Relaxed surfaces of BaHg2As2O8 (P-1)

Miller indices refer to the conventional cell with roughly a = 5.8 Å, b = 6.4 Å, c = 6.5 Å, alpha = 72.4°, beta = 68.4°, gamma = 84.8°. A slab's termination, or an adsorbate's site, needn't be the most stable one. Unless it was free, the lattice is the bulk crystal's, which may come from another functional.

A (101) slab (6 As, 3 Ba, 6 Hg and 24 O atoms), relaxed in r2SCAN:
39
Lattice="6.3885 0 0 1.4688 6.7979 0 0 0 30.8268" pbc="T T F"
O 4.932 0.355 7.973
O 2.522 6.156 8.396
Hg 4.469 6.741 8.435
As 6.178 0.296 9.163
O 6.741 1.796 9.586
O 7.123 6.105 10.422
Ba 1.94 3.69 10.515
O 3.316 1.369 10.608
O 3.853 5.561 11.221
As 2.771 0.294 11.757
Hg 5.925 0.363 12.614
O 1.481 1.031 12.647
O 6.949 4.211 12.835
O 3.916 0.133 13.055
O 2.996 3.411 13.201
Hg 4.939 4.047 13.213
As 1.719 4.127 14.128
O 2.079 5.67 14.62
O 1.255 3.058 15.316
Ba 2.49 0.635 15.413
O 5.193 5.009 15.511
O 4.37 2.397 16.207
As 4.729 3.94 16.699
Hg 1.51 4.021 17.614
O 3.452 4.656 17.626
O 1.064 1.137 17.772
O 5.888 3.856 17.992
O 3.499 0.238 18.18
Hg 5.444 0.906 18.212
As 2.208 0.975 19.07
O 2.595 2.506 19.605
O 3.132 6.698 20.219
Ba 4.509 4.377 20.312
O 5.715 1.962 20.404
O 6.096 6.272 21.24
As 5.19 0.974 21.664
Hg 1.979 1.326 22.391
O 3.926 1.911 22.431
O 6.437 0.915 22.854

A (010) slab (4 As, 2 Ba, 4 Hg and 16 O atoms), relaxed in r2SCAN:
26
Lattice="5.847 0 0 -2.3924 6.0362 0 0 0 26.1626" pbc="T T F"
O -0.476 2.753 8.054
O 2.354 2.76 8.226
Hg 3.957 1.108 8.402
As 0.914 2.184 8.877
O 0.846 0.526 8.954
O 1.314 5.44 9.627
Ba 3.953 4.224 10.019
O 0.746 2.877 10.469
O 3.771 1.694 11.149
As 3.46 0.051 11.222
O -0.42 5.632 11.814
Hg 0.607 1.731 12.147
O 2.373 5.315 12.067
Hg 2.129 4.721 14.016
O 0.363 1.136 14.096
O 3.156 0.819 14.348
As 1.669 0.364 14.941
O -1.035 4.758 15.013
O 1.99 3.574 15.694
Ba 4.63 2.228 16.144
O 1.422 1.011 16.535
O 1.889 5.925 17.208
As 1.822 4.267 17.286
Hg -1.221 5.343 17.761
O 0.382 3.691 17.937
O 3.212 3.698 18.108

A (102) slab (8 As, 4 Ba, 8 Hg and 32 O atoms), relaxed in r2SCAN:
52
Lattice="6.3885 0 0 0.9582 11.0469 0 0 0 28.0075" pbc="T T F"
O 3.4 7.292 8.038
O 4.144 10.04 8.591
O 6.398 5.506 8.73
O 2.485 4.227 8.769
Hg 4.352 5.151 8.881
As 3.71 8.52 9.093
Ba 2.148 1.208 9.578
As 1.158 4.739 9.754
Hg 6.875 8.061 10.029
O 2.382 8.749 10.219
O 4.873 7.885 10.259
O 0.62 3.271 10.389
O 1.623 5.861 10.909
O 3.917 2.349 10.976
O 4.754 5.029 11.471
O 0.606 0.514 11.778
O 3.991 10.676 11.768
Hg 4.992 0.148 12.073
As 4.283 3.556 12.065
Ba 3.414 7.133 12.482
Hg 1.038 3.271 12.866
As 2.708 10.891 12.909
O 5.433 2.892 13.184
O 2.982 3.798 13.185
O 2.213 9.401 13.467
O 5.314 8.427 13.949
O 2.092 0.989 14.059
O 5.194 0.015 14.54
O 4.425 5.618 14.823
O 1.974 6.524 14.824
Hg 6.369 6.145 15.141
As 5.657 9.572 15.099
Ba 3.993 2.283 15.525
As 3.124 5.86 15.942
Hg 2.415 9.268 15.935
O 6.8 8.902 16.23
O 4.374 9.787 16.24
O 2.653 4.387 16.536
O 3.49 7.067 17.031
O 5.784 3.555 17.098
O 6.787 6.145 17.619
O 2.533 1.531 17.749
O 5.025 0.667 17.788
Hg 0.532 1.355 17.979
As 6.249 4.677 18.254
Ba 5.258 8.208 18.43
As 3.696 0.896 18.915
Hg 3.055 4.265 19.126
O 4.922 5.189 19.238
O 1.009 3.909 19.277
O 4.221 10.423 19.417
O 4.007 2.124 19.969
